Relaxed crystal structures

Tl2TeI2Br4 (I4/m), relaxed in HSEsol:
{"group": "I4/m", "cell": {"a": 7.375, "c": 11.433}, "sites": [["Tl", "4d", 0, 0.5, 0.25], ["Te", "2a", 0, 0, 0], ["I", "4e", 0, 0, 0.2546], ["Br", "8h", 0.1863, 0.3123, 0]]}

Cs2SnI2Br4 (I4/mmm), relaxed in HSEsol:
{"group": "I4/mmm", "cell": {"a": 7.953, "c": 10.87}, "sites": [["Cs", "4d", 0, 0.5, 0.25], ["Sn", "2a", 0, 0, 0], ["I", "4e", 0, 0, 0.2587], ["Br", "8h", 0.2323, 0.2323, 0]]}

Cs2PdI2Br4 (I4/mmm), relaxed in HSEsol:
{"group": "I4/mmm", "cell": {"a": 7.887, "c": 10.242}, "sites": [["Cs", "4d", 0, 0.5, 0.25], ["Pd", "2a", 0, 0, 0], ["I", "4e", 0, 0, 0.2593], ["Br", "8h", 0.2202, 0.2202, 0]]}

Rb2PdI2Br4 (I4/mmm), relaxed in HSEsol:
{"group": "I4/mmm", "cell": {"a": 7.655, "c": 10.305}, "sites": [["Rb", "4d", 0, 0.5, 0.25], ["Pd", "2a", 0, 0, 0], ["I", "4e", 0, 0, 0.2569], ["Br", "8h", 0.2266, 0.2266, 0]]}

Cs2TiI2Br4 (I4/mmm), relaxed in HSEsol:
{"group": "I4/mmm", "cell": {"a": 7.799, "c": 10.792}, "sites": [["Cs", "4d", 0, 0.5, 0.25], ["Ti", "2a", 0, 0, 0], ["I", "4e", 0, 0, 0.2548], ["Br", "8h", 0.2248, 0.2248, 0]]}

Cs2PdI2Br4 (Imm2), relaxed in HSEsol:
{"group": "Imm2", "cell": {"a": 11.055, "b": 7.655, "c": 7.605}, "sites": [["Cs", "4c", 0.2509, 0, 0.51], ["Pd", "2a", 0, 0, 0.0076], ["I", "4d", 0, 0.2411, 0.2527], ["Br", "4d", 0, 0.2306, 0.7775], ["Br", "4c", 0.2223, 0, 1.0086]]}

Cs2PdI2Br4 (P4/mmm), no spin, relaxed in HSEsol:
{"group": "P4/mmm", "cell": {"a": 7.684, "c": 10.958}, "sites": [["Cs", "4i", 0, 0.5, 0.2384], ["Pd", "1a", 0, 0, 0], ["Pd", "1d", 0.5, 0.5, 0.5], ["Br", "4j", 0.2259, 0.2259, 0], ["Br", "2g", 0, 0, 0.2238], ["I", "4k", 0.2562, 0.2562, 0.5], ["Br", "2h", 0.5, 0.5, 0.2753]]}

Cs2PdI2Br4 (Cmmm), relaxed in HSEsol:
{"group": "Cmmm", "cell": {"a": 10.884, "b": 11.098, "c": 10.809}, "sites": [["Cs", "8m", 0.25, 0.25, 0.2578], ["Pd", "2a", 0, 0, 0], ["Pd", "2c", 0.5, 0, 0.5], ["I", "4g", 0.2437, 0, 0], ["I", "4k", 0, 0, 0.2453], ["Br", "4i", 0, 0.2216, 0], ["Br", "4h", 0.2745, 0, 0.5], ["Br", "4j", 0, 0.2789, 0.5], ["Br", "4l", 0, 0.5, 0.273]]}

Cs2GeI2Br4 (I4/mmm), relaxed in r2SCAN:
{"group": "I4/mmm", "cell": {"a": 8.029, "c": 10.69}, "sites": [["Cs", "4d", 0, 0.5, 0.25], ["Ge", "2a", 0, 0, 0], ["I", "4e", 0, 0, 0.2557], ["Br", "8h", 0.2222, 0.2222, 0]]}

Cs2GeI2Br4 (P4/mmm), relaxed in HSEsol:
{"group": "P4/mmm", "cell": {"a": 7.777, "c": 10.944}, "sites": [["Cs", "4i", 0, 0.5, 0.2375], ["Ge", "1a", 0, 0, 0], ["Ge", "1d", 0.5, 0.5, 0.5], ["Br", "4j", 0.2256, 0.2256, 0], ["Br", "2g", 0, 0, 0.224], ["I", "4k", 0.2551, 0.2551, 0.5], ["Br", "2h", 0.5, 0.5, 0.2705]]}

Cs2GeI2Br4 (I4/mmm), relaxed in HSEsol:
{"group": "I4/mmm", "cell": {"a": 7.811, "c": 32.433}, "sites": [["Cs", "4d", 0, 0.5, 0.25], ["Cs", "8g", 0, 0.5, 0.0899], ["Ge", "2a", 0, 0, 0], ["Ge", "4e", 0, 0, 0.3294], ["I", "8h", 0.2448, 0.2448, 0], ["I", "4e", 0, 0, 0.0846], ["Br", "16m", 0.2243, 0.2243, 0.3296], ["Br", "4e", 0, 0, 0.4052], ["Br", "4e", 0, 0, 0.2537]]}

Cs2GeI2Br4 (Cmmm), relaxed in HSEsol:
{"group": "Cmmm", "cell": {"a": 10.925, "b": 11.079, "c": 10.871}, "sites": [["Cs", "8m", 0.25, 0.25, 0.2587], ["Ge", "2a", 0, 0, 0], ["Ge", "2c", 0.5, 0, 0.5], ["I", "4g", 0.2477, 0, 0], ["I", "4k", 0, 0, 0.2497], ["Br", "4i", 0, 0.2245, 0], ["Br", "4h", 0.2737, 0, 0.5], ["Br", "4j", 0, 0.2762, 0.5], ["Br", "4l", 0, 0.5, 0.2737]]}

Cs2GeI2Br4 (C2/m), relaxed in HSEsol:
{"group": "C2/m", "cell": {"a": 13.442, "b": 7.67, "c": 13.553, "beta": 75.63}, "sites": [["Cs", "4i", 0.6465, 0, 0.1012], ["Cs", "4i", 0.6444, 0, 0.6183], ["Ge", "2a", 0, 0, 0], ["Ge", "2c", 0, 0, 0.5], ["Br", "4i", 0.1218, 0, 0.1065], ["Br", "8j", 0.8973, 0.2305, 0.1098], ["Br", "4i", 0.1292, 0, 0.6009], ["I", "8j", 0.8911, 0.2501, 0.6228]]}
